Relaxed structures from a DFT study of Zn on Ga's site next to interstitial H in GaN (P63mc)

They can include metastable forms, forms that only their symmetry keeps from distorting, and reference structures, such as a clean host or a free molecule. Many lattices were held, and may come from another functional. Learned potentials proposed many of the starting structures, and made any amorphous part.

A supercell with the defect (77 Ga, 1 H, 78 N and 1 Zn atoms), relaxed in r2SCAN:
157
Lattice="11.1438 -2.7574 5.1846 -1.592 -8.2721 10.3692 6.3679 -5.5148 -10.3692" pbc="T T T"
N 7.963 -6.436 -8.416
Ga 6.369 -7.35 -7.778
N 9.554 -7.351 -5.821
N 6.369 -7.349 -5.83
N 12.739 -7.349 -5.835
N 4.778 -4.593 -5.824
Ga 6.359 -9.187 -5.2
Ga 9.554 -9.189 -5.178
Ga 4.78 -6.431 -5.182
Ga 7.954 -6.428 -5.198
Ga 11.152 -6.428 -5.199
N 6.345 -9.183 -3.254
N 12.758 -9.183 -3.255
N 7.942 -6.419 -3.253
N 11.161 -6.421 -3.253
N 9.552 -9.191 -3.21
N 15.925 -9.189 -3.235
N 4.776 -6.43 -3.23
N 3.18 -3.679 -3.23
N 6.364 -3.672 -3.232
Ga 4.765 -10.11 -2.593
Ga 7.909 -10.138 -2.641
Ga 11.195 -10.137 -2.638
Ga 14.337 -10.106 -2.586
Ga 6.367 -7.353 -2.596
Ga 12.738 -7.352 -2.595
Ga 15.922 -7.351 -2.593
Ga 9.551 -7.296 -2.638
Ga 4.774 -4.593 -2.592
Ga 7.951 -4.59 -2.584
N 7.874 -10.158 -0.695
N 11.229 -10.158 -0.692
N 9.552 -7.257 -0.692
N 6.362 -12.88 -0.639
N 4.76 -10.11 -0.64
N 14.343 -10.107 -0.635
Zn 9.55 -9.193 -0.612
N 3.185 -7.351 -0.637
N 6.369 -7.355 -0.642
N 12.736 -7.353 -0.641
N 4.774 -4.596 -0.639
N 7.949 -4.585 -0.634
N 11.153 -4.588 -0.633
N 3.185 -1.84 -0.638
Ga 4.776 -11.949 -0.005
Ga 7.954 -11.944 -0.01
Ga 11.148 -11.945 -0.006
Ga 14.326 -11.948 -0.002
Ga 6.366 -9.199 -0.01
Ga 12.736 -9.195 -0.005
Ga 4.78 -6.435 -0.001
Ga 7.964 -6.434 -0.007
Ga 11.139 -6.436 -0.004
Ga 14.326 -6.436 0
Ga 3.185 -3.677 0.001
Ga 6.363 -3.673 0.003
Ga 9.553 -3.681 -0.002
Ga 1.592 -0.922 0
H 9.55 -9.187 1.201
N 9.55 -14.7 1.954
N 4.776 -11.947 1.951
N 7.957 -11.946 1.951
N 11.143 -11.946 1.954
N 14.32 -11.947 1.953
N 3.18 -9.192 1.951
N 6.367 -9.194 1.952
N 12.735 -9.192 1.956
N 1.596 -6.429 1.966
N 4.779 -6.436 1.953
N 7.962 -6.435 1.952
N 11.141 -6.437 1.957
N 3.184 -3.676 1.955
N 6.364 -3.676 1.955
N 9.552 -3.679 1.953
N 9.55 -9.192 2.216
Ga 6.365 -12.871 2.588
Ga 9.55 -12.861 2.59
Ga 12.734 -12.873 2.591
Ga 4.768 -10.109 2.59
Ga 7.904 -10.142 2.648
Ga 11.198 -10.139 2.648
Ga 14.333 -10.109 2.592
Ga 3.186 -7.356 2.59
Ga 6.372 -7.356 2.59
Ga 12.734 -7.354 2.597
Ga 9.55 -7.292 2.65
Ga 1.595 -4.592 2.602
Ga 4.773 -4.596 2.592
Ga 7.957 -4.592 2.586
Ga 11.147 -4.593 2.593
Ga 3.186 -1.838 2.593
Ga 6.368 -1.835 2.584
N 14.326 -15.627 4.544
N 6.368 -12.863 4.54
N 9.551 -12.86 4.543
N 12.73 -12.869 4.545
N 1.594 -10.111 4.549
N 4.776 -10.108 4.545
N 3.185 -7.357 4.539
N 6.375 -7.357 4.544
N 4.776 -4.596 4.548
N 7.963 -4.597 4.539
N 11.144 -4.6 4.547
N 7.949 -10.118 4.584
N 11.156 -10.115 4.585
N 12.735 -7.354 4.552
N 9.551 -7.341 4.586
N 1.595 -4.593 4.555
Ga 12.737 -14.707 5.184
Ga 7.957 -11.959 5.203
Ga 11.145 -11.958 5.201
Ga 4.776 -11.947 5.185
Ga 14.322 -11.949 5.182
Ga 3.184 -9.193 5.187
Ga 6.36 -9.19 5.203
Ga 9.551 -9.192 5.199
Ga 12.746 -9.188 5.202
Ga 1.592 -6.441 5.171
Ga 4.778 -6.443 5.171
Ga 7.952 -6.426 5.201
Ga 11.151 -6.43 5.203
Ga 6.376 -3.671 5.167
Ga 9.553 -3.676 5.183
N 12.739 -14.705 7.137
N 11.146 -11.949 7.147
N 3.183 -9.194 7.139
N 9.551 -9.192 7.147
N 1.588 -6.456 7.116
N 4.78 -6.456 7.117
N 7.955 -6.431 7.149
N 7.959 -11.956 7.15
N 6.366 -9.195 7.15
N 11.147 -6.434 7.151
Ga 9.556 -12.865 7.787
Ga 12.737 -12.869 7.782
Ga 1.593 -10.112 7.778
Ga 4.772 -10.11 7.784
Ga 7.96 -10.114 7.783
Ga 11.145 -10.11 7.778
Ga -0.004 -7.359 7.778
Ga 3.184 -7.354 7.775
Ga 6.369 -7.359 7.788
Ga 9.549 -7.352 7.778
N 4.772 -10.108 9.735
N 7.962 -10.114 9.734
N 11.143 -10.11 9.728
N 3.183 -7.35 9.729
N 6.373 -7.365 9.736
N 9.549 -7.355 9.728
Ga 11.147 -11.947 10.373
Ga 3.182 -9.186 10.37
Ga 6.371 -9.196 10.37
Ga 9.552 -9.192 10.37
N 11.145 -11.953 12.324
N 6.369 -9.194 12.322
N 9.551 -9.192 12.324
Ga 7.959 -10.113 12.961
